Relaxed surfaces of AgInHg2Se4 (I-42m)

Miller indices refer to the conventional cell with roughly a = 6.2 Å, c = 12.3 Å. A slab's termination, or an adsorbate's site, needn't be the most stable one. Unless it was free, the lattice is the bulk crystal's, which may come from another functional.

A (001) slab (3 Ag, 6 Hg, 3 In and 12 Se atoms), relaxed in r2SCAN:
24
Lattice="6.1681 0 0 0 6.1681 0 0 0 32.5714" pbc="T T F"
Hg 0 3.084 8.536
Se 4.345 1.445 8.666
Se 1.823 4.723 8.666
Ag 0 0 10.029
In 3.084 3.084 10.304
Se 1.502 1.544 11.693
Se 4.666 4.624 11.693
Hg 3.084 0 13.208
Hg 0 3.084 13.303
Se 4.626 1.514 14.816
Se 1.542 4.654 14.816
In 0 0 16.286
Ag 3.084 3.084 16.286
Se 1.542 1.514 17.755
Se 4.626 4.654 17.755
Hg 0 3.084 19.269
Hg 3.084 0 19.363
Se 4.666 1.544 20.878
Se 1.502 4.624 20.878
In 3.084 3.084 22.268
Ag 0 0 22.542
Se 1.823 1.445 23.905
Se 4.345 4.723 23.905
Hg 0 3.084 24.036

A (001) slab (3 Ag, 6 Hg, 3 In and 12 Se atoms), relaxed in r2SCAN with the first 12 atoms held:
24
Lattice="6.1681 0 0 0 6.1681 0 0 0 31.1023" pbc="T T F"
Se 4.641 1.527 11.788
Se 1.527 4.641 11.788
In 0 0 13.257
Ag 3.084 3.084 13.257
Se 1.527 1.527 14.726
Se 4.641 4.641 14.726
Hg 3.084 0 16.286
Hg 0 3.084 16.286
Se 4.611 1.557 17.845
Se 1.557 4.611 17.845
Ag 0 0 19.314
In 3.084 3.084 19.314
In 3.084 3.084 6.572
Ag 0 0 8.357
Se 1.727 1.727 8.643
Se 4.441 4.441 8.643
Hg 3.084 0 10.217
Hg 0 3.084 10.217
Se 1.585 1.585 20.78
Se 4.584 4.584 20.78
Hg 3.084 0 22.382
Hg 0 3.084 22.382
Se 5.322 0.846 23.81
Se 0.846 5.322 23.81

A (101) slab (6 Ag, 12 Hg, 6 In and 24 Se atoms), relaxed in r2SCAN:
48
Lattice="6.1681 0 0 0 13.5942 0 0 0 30.89" pbc="T T F"
Se 1.296 4.808 7.756
Se 4.408 11.323 7.818
Ag 0.015 12.953 8.34
Hg 3.076 3.85 9.117
Se 4.55 7.324 9.145
Se 1.852 0.766 9.219
Hg 5.828 9.62 9.229
In 0.077 5.49 9.899
In 3.087 12.167 9.892
Se 4.89 3.346 10.736
Se 1.671 10.121 10.76
Hg 0.119 0.832 11.175
Hg 3.22 7.873 11.338
Se 1.5 5.995 12.035
Se 4.524 12.73 12.038
Ag 3.105 3.941 12.594
Ag 0.028 10.789 12.726
Se 1.437 1.994 13.32
Se 4.613 8.781 13.448
Hg 6.142 6.703 14.138
Hg 3.064 0.114 14.153
Se 4.614 4.579 14.713
Se 1.625 11.442 14.737
In 6.158 2.596 15.421
In 3.074 9.399 15.469
Se 4.709 0.554 16.153
Se 1.53 7.416 16.177
Hg 6.148 11.882 16.737
Hg 3.058 5.293 16.752
Se 1.529 3.214 17.442
Se 4.521 10.001 17.57
Ag 3.112 1.206 18.164
Ag 0.021 8.054 18.296
Se 4.584 6 18.855
Se 1.44 12.86 18.852
Hg 0.135 4.123 19.552
Hg 3.203 11.163 19.715
Se 4.755 1.874 20.13
Se 1.806 8.649 20.154
In 3.161 6.505 20.991
In 0.003 13.422 20.998
Hg 2.744 2.375 21.661
Se 1.466 4.671 21.745
Se 4.936 11.23 21.671
Hg 6.161 8.145 21.773
Ag 3.099 12.637 22.55
Se 1.324 0.673 23.072
Se 4.38 7.188 23.134
